Relaxed structures: R-3c Al2O3(01-12) on P-3m1 CaMg2N2(10-11)

3 cells of Al2O3(01-12) on 3 of CaMg2N2(10-11), with [2-201] along [2-1-1-3]; the film is strained by +0.2% and −2.1% in the plane and +0.9% along its normal. The learned potential PET-MAD placed the film on the substrate, for up to three pairs of terminations. DFT then relaxed up to 6 Å on each side of the interface, with the rest of the substrate held and the rest of the film rigid, and the same atoms of each slab alone.

The interface (60 Al, 21 Ca, 42 Mg, 42 N and 90 O atoms), relaxed in r2SCAN+rVV10:
255
Lattice="1.7616 6.768 0 -10.5694 0 0 0 0 50.4" pbc="T T F"
Mg -7.05 2.345 7.46
Mg -3.527 2.345 7.46
Mg -0.004 2.345 7.46
N -8.81 3.3 7.995
N -5.287 3.3 7.995
N -1.764 3.3 7.995
Ca -7.042 5.347 8.098
Ca -3.519 5.347 8.098
Ca 0.004 5.347 8.098
N -7.049 0.382 8.431
N -3.526 0.382 8.431
N -0.003 0.382 8.431
Mg -8.812 1.321 9.089
Mg -5.288 1.321 9.089
Mg -1.765 1.321 9.089
Mg -8.808 3.795 10.044
Mg -5.285 3.795 10.044
Mg -1.762 3.795 10.044
N -7.046 4.746 10.711
N -3.523 4.746 10.711
N 0 4.746 10.711
Ca -8.809 6.635 10.913
Ca -5.285 6.635 10.913
Ca -1.762 6.635 10.913
N -8.808 1.786 11.125
N -5.285 1.786 11.125
N -1.762 1.786 11.125
Mg -7.047 2.745 11.744
Mg -3.524 2.745 11.744
Mg 0 2.745 11.744
Mg -7.046 5.176 12.79
Mg -3.523 5.176 12.79
Mg 0 5.176 12.79
N -8.808 6.132 13.447
N -5.285 6.132 13.447
N -1.762 6.132 13.447
Ca -8.808 1.266 13.626
Ca -5.285 1.266 13.626
Ca -1.762 1.266 13.626
N -7.046 3.167 13.805
N -3.523 3.167 13.805
N 0 3.167 13.805
Mg -8.808 4.124 14.461
Mg -5.285 4.124 14.461
Mg -1.762 4.124 14.461
Mg -8.808 6.551 15.514
Mg -5.285 6.551 15.514
Mg -1.762 6.551 15.514
N -8.808 0.74 16.17
N -5.285 0.74 16.17
N -1.762 0.74 16.17
Ca -7.046 2.641 16.349
Ca -3.523 2.641 16.349
Ca 0 2.641 16.349
N -8.808 4.543 16.528
N -5.285 4.543 16.528
N -1.762 4.543 16.528
Mg -7.046 5.5 17.184
Mg -3.523 5.5 17.184
Mg 0 5.5 17.184
Mg -8.808 1.159 18.237
Mg -5.285 1.159 18.237
Mg -1.762 1.159 18.237
N -7.046 2.115 18.894
N -3.523 2.115 18.894
N 0 2.115 18.894
Ca -8.808 4.017 19.073
Ca -5.285 4.017 19.073
Ca -1.762 4.017 19.073
N -7.046 5.918 19.252
N -3.523 5.918 19.252
N 0 5.918 19.252
Mg -7.046 0.107 19.908
Mg -3.523 0.107 19.908
Mg 0 0.107 19.908
Mg -7.062 2.512 21.003
Mg -3.466 2.526 21.001
Mg -0.05 2.494 20.994
N -8.881 3.506 21.588
N -5.263 3.45 21.592
N -1.719 3.552 21.615
Ca 0.04 5.435 21.604
Ca -7.085 5.347 21.808
Ca -3.522 5.466 21.775
N -0.059 0.491 21.948
N -7.028 0.539 22.011
N -3.516 0.502 21.983
Mg -8.867 1.353 22.666
Mg -5.24 1.502 22.687
Mg -1.779 1.298 22.85
Mg -8.9 3.799 23.65
Mg -5.146 3.997 23.598
Mg -1.661 4.14 23.553
N -7.055 4.887 24.103
N -3.459 4.913 24.185
N -8.645 1.962 24.632
Ca -5.435 6.731 24.606
N -5.038 2.151 24.84
Ca -2.054 6.749 24.84
N -1.824 1.291 24.913
N -0.145 4.48 24.893
Mg -6.929 3.023 25.031
Ca 1.587 6.225 24.955
Mg 0.037 2.372 25.33
Mg -3.207 3.065 25.304
Al -0.844 4.56 26.742
O -6.186 0.531 26.799
Al -5.183 2.029 26.846
O -1.881 3.058 26.835
O -2.362 5.624 26.827
O 0.042 1.05 26.873
Al -1.799 1.165 26.92
O -6.586 3.243 26.906
O -8.382 5.203 26.939
Al -4.078 5.578 27.309
Al -8.275 3.338 27.378
Al -7.438 6.639 27.466
O -3.583 1.319 27.583
O -4.271 3.808 27.685
O -0.147 6.123 27.688
O 0.526 3.561 27.766
O -8.408 1.539 27.942
O -5.92 5.753 27.856
Al -2.751 3.068 28.538
Al -1.865 6.357 28.529
Al -6.885 0.759 28.628
Al 0.339 1.892 28.628
Al -6.015 4.023 28.571
Al 1.212 5.274 28.607
O -1.422 1.776 28.943
O -5.828 2.179 28.979
O -7.838 4.007 29.035
O -1.766 4.513 29.022
O -3.7 6.288 28.99
O -8.275 6.707 29.07
O -7.539 0.318 30.309
O -9.523 2.162 30.318
O -3.423 2.598 30.263
O -5.373 4.396 30.283
O 0.667 4.838 30.301
O -1.268 6.687 30.272
Al -9.327 0.234 30.718
Al -1.996 1.38 30.65
Al -5.197 2.477 30.668
Al -8.448 3.617 30.698
Al -1.127 4.75 30.674
Al -4.326 5.864 30.678
O -0.53 0.529 31.407
O -5.337 0.781 31.398
O -6.978 2.776 31.399
O -1.232 3.041 31.399
O -2.873 5.045 31.42
O -7.689 5.294 31.411
Al -7.101 1.076 32.114
Al 0.235 2.201 32.114
Al -2.991 3.332 32.114
Al -6.224 4.457 32.114
Al 1.119 5.588 32.114
Al -2.114 6.713 32.114
O -8.892 0.975 32.468
O -2.815 1.41 32.465
O -4.781 3.231 32.468
O -9.274 3.666 32.465
O -0.671 5.487 32.468
O -5.164 5.922 32.465
O -6.44 1.342 33.822
O -0.363 1.778 33.819
O -2.33 3.598 33.822
O -6.822 4.034 33.819
O -8.789 5.854 33.822
O -2.712 6.29 33.819
Al -9.489 0.551 34.172
Al -2.154 1.675 34.173
Al -5.378 2.807 34.172
Al -8.613 3.931 34.173
Al -1.268 5.063 34.172
Al -4.503 6.187 34.173
O -3.916 1.964 34.896
O -8.729 2.226 34.895
O 0.194 4.22 34.896
O -4.619 4.482 34.895
O -6.265 6.476 34.896
O -0.509 6.738 34.895
Al -4.034 0.259 35.617
Al -7.267 1.384 35.617
Al 0.077 2.515 35.617
Al -3.156 3.64 35.617
Al -6.382 4.771 35.617
Al 0.954 5.896 35.617
O -5.824 0.158 35.972
O -10.317 0.593 35.968
O -1.714 2.414 35.972
O -6.206 2.848 35.968
O -8.173 4.67 35.972
O -2.096 5.104 35.968
O -3.372 0.525 37.325
O -7.865 0.961 37.322
O -9.831 2.781 37.325
O -3.755 3.217 37.322
O -5.721 5.037 37.325
O 0.356 5.473 37.322
Al -9.656 0.858 37.677
Al -2.311 1.99 37.675
Al -5.546 3.114 37.677
Al -8.77 4.246 37.675
Al -1.435 5.37 37.677
Al -4.66 6.502 37.675
O -0.848 1.147 38.399
O -5.662 1.409 38.399
O -7.307 3.403 38.399
O -1.551 3.665 38.399
O -3.197 5.659 38.399
O -8.01 5.921 38.399
Al -4.199 0.568 39.119
Al -7.425 1.697 39.117
Al -0.088 2.824 39.119
Al -3.315 3.953 39.117
Al -6.547 5.08 39.119
Al 0.796 6.209 39.117
O -9.21 1.605 39.498
O -3.143 2.031 39.497
O -5.1 3.861 39.498
O 0.967 4.287 39.497
O -0.99 6.117 39.498
O -5.492 6.543 39.497
O -4.815 0.167 40.787
O -6.774 1.994 40.788
O -0.705 2.423 40.787
O -2.663 4.25 40.788
O -7.164 4.679 40.787
O 1.447 6.506 40.788
Al -6.605 0.04 41.232
Al -9.798 1.183 41.222
Al -2.494 2.296 41.232
Al -5.688 3.439 41.222
Al -8.954 4.552 41.232
Al -1.578 5.695 41.222
O -8.346 0.343 41.998
O -2.609 0.602 42.017
O -4.235 2.599 41.998
O -9.068 2.858 42.017
O -0.125 4.855 41.998
O -4.958 5.114 42.017
Al -4.46 0.795 42.531
Al -7.468 2.06 42.535
Al -0.35 3.051 42.531
Al -3.358 4.316 42.535
Al -6.809 5.307 42.531
Al 0.753 6.572 42.535
O -0.137 1.287 42.933
O -6.596 3.543 42.933
O -2.485 5.799 42.933
O -6.166 0.885 42.955
O -2.055 3.141 42.955
O -8.514 5.397 42.955

The strained slab of R-3c Al2O3(01-12) alone (60 Al and 90 O atoms), relaxed in r2SCAN+rVV10:
150
Lattice="1.7616 6.768 0 -10.5694 0 0 0 0 30.24" pbc="T T F"
O -6.052 0.649 7.086
O -0.021 1.052 7.066
O -1.942 2.905 7.086
O -6.48 3.308 7.066
O -8.401 5.161 7.086
O -2.37 5.565 7.066
Al -1.727 1.137 7.485
Al -5.176 2.131 7.482
Al -8.186 3.392 7.485
Al -1.066 4.387 7.481
Al -4.076 5.648 7.485
Al -7.525 6.643 7.481
O -3.579 1.333 8.009
O -8.41 1.591 8.026
O 0.532 3.589 8.008
O -4.299 3.847 8.027
O -5.927 5.845 8.008
O -0.189 6.103 8.027
Al -6.955 0.748 8.795
Al 0.418 1.889 8.785
Al -2.844 3.004 8.795
Al -6.041 4.145 8.785
Al 1.266 5.26 8.795
Al -1.931 6.401 8.785
O -1.371 1.761 9.23
O -5.868 2.191 9.229
O -7.83 4.018 9.23
O -1.758 4.447 9.229
O -3.72 6.273 9.23
O -8.217 6.703 9.229
O -7.545 0.329 10.516
O -9.504 2.157 10.517
O -3.434 2.585 10.516
O -5.394 4.413 10.517
O 0.676 4.841 10.516
O -1.283 6.669 10.517
Al -9.33 0.233 10.905
Al -1.987 1.363 10.902
Al -5.22 2.489 10.905
Al -8.447 3.619 10.902
Al -1.11 4.745 10.905
Al -4.336 5.875 10.902
O -0.523 0.524 11.627
O -5.341 0.784 11.627
O -6.982 2.78 11.627
O -1.231 3.04 11.627
O -2.872 5.036 11.627
O -7.69 5.296 11.627
Al -7.102 1.075 12.334
Al 0.234 2.2 12.334
Al -2.992 3.331 12.334
Al -6.225 4.456 12.334
Al 1.119 5.587 12.334
Al -2.114 6.712 12.334
O -8.892 0.975 12.688
O -2.816 1.409 12.685
O -4.782 3.231 12.688
O -9.275 3.665 12.685
O -0.672 5.487 12.688
O -5.164 5.921 12.685
O -6.441 1.341 14.042
O -0.364 1.778 14.039
O -2.33 3.597 14.042
O -6.823 4.034 14.039
O -8.789 5.853 14.042
O -2.713 6.29 14.039
Al -9.489 0.55 14.392
Al -2.155 1.674 14.394
Al -5.379 2.806 14.392
Al -8.614 3.93 14.394
Al -1.269 5.062 14.392
Al -4.503 6.186 14.394
O -3.917 1.964 15.116
O -8.73 2.225 15.115
O 0.194 4.22 15.116
O -4.62 4.481 15.115
O -6.265 6.476 15.116
O -0.509 6.737 15.115
Al -4.034 0.258 15.837
Al -7.267 1.383 15.838
Al 0.076 2.514 15.837
Al -3.157 3.639 15.838
Al -6.383 4.77 15.837
Al 0.953 5.895 15.838
O -5.825 0.158 16.192
O -10.317 0.592 16.189
O -1.714 2.413 16.192
O -6.207 2.848 16.189
O -8.173 4.669 16.192
O -2.097 5.104 16.189
O -3.373 0.524 17.545
O -7.866 0.961 17.542
O -9.832 2.78 17.545
O -3.755 3.216 17.542
O -5.722 5.036 17.545
O 0.355 5.473 17.542
Al -9.656 0.857 17.897
Al -2.311 1.989 17.895
Al -5.546 3.113 17.897
Al -8.77 4.245 17.895
Al -1.436 5.369 17.897
Al -4.66 6.501 17.895
O -0.849 1.146 18.619
O -5.662 1.408 18.619
O -7.308 3.402 18.619
O -1.552 3.664 18.619
O -3.198 5.658 18.619
O -8.011 5.92 18.619
Al -4.199 0.567 19.339
Al -7.426 1.697 19.337
Al -0.089 2.823 19.339
Al -3.315 3.953 19.337
Al -6.548 5.079 19.339
Al 0.795 6.209 19.337
O -9.211 1.604 19.719
O -3.144 2.03 19.717
O -5.101 3.86 19.719
O 0.967 4.286 19.717
O -0.99 6.116 19.719
O -5.493 6.542 19.717
O -4.816 0.167 21.007
O -6.774 1.994 21.008
O -0.705 2.423 21.007
O -2.664 4.25 21.008
O -7.165 4.679 21.007
O 1.446 6.506 21.008
Al -9.799 1.182 21.442
Al -5.689 3.438 21.442
Al -1.578 5.694 21.442
Al -6.605 0.039 21.452
Al -2.495 2.295 21.452
Al -8.954 4.551 21.452
O -8.346 0.342 22.219
O -2.61 0.601 22.237
O -4.236 2.598 22.219
O -9.069 2.857 22.237
O -0.126 4.854 22.219
O -4.959 5.113 22.237
Al -4.461 0.795 22.752
Al -7.469 2.059 22.755
Al -0.35 3.051 22.752
Al -3.358 4.315 22.755
Al -6.809 5.307 22.752
Al 0.752 6.571 22.755
O -6.166 0.884 23.175
O -0.137 1.286 23.154
O -2.056 3.14 23.175
O -6.596 3.542 23.154
O -8.515 5.396 23.175
O -2.486 5.798 23.154
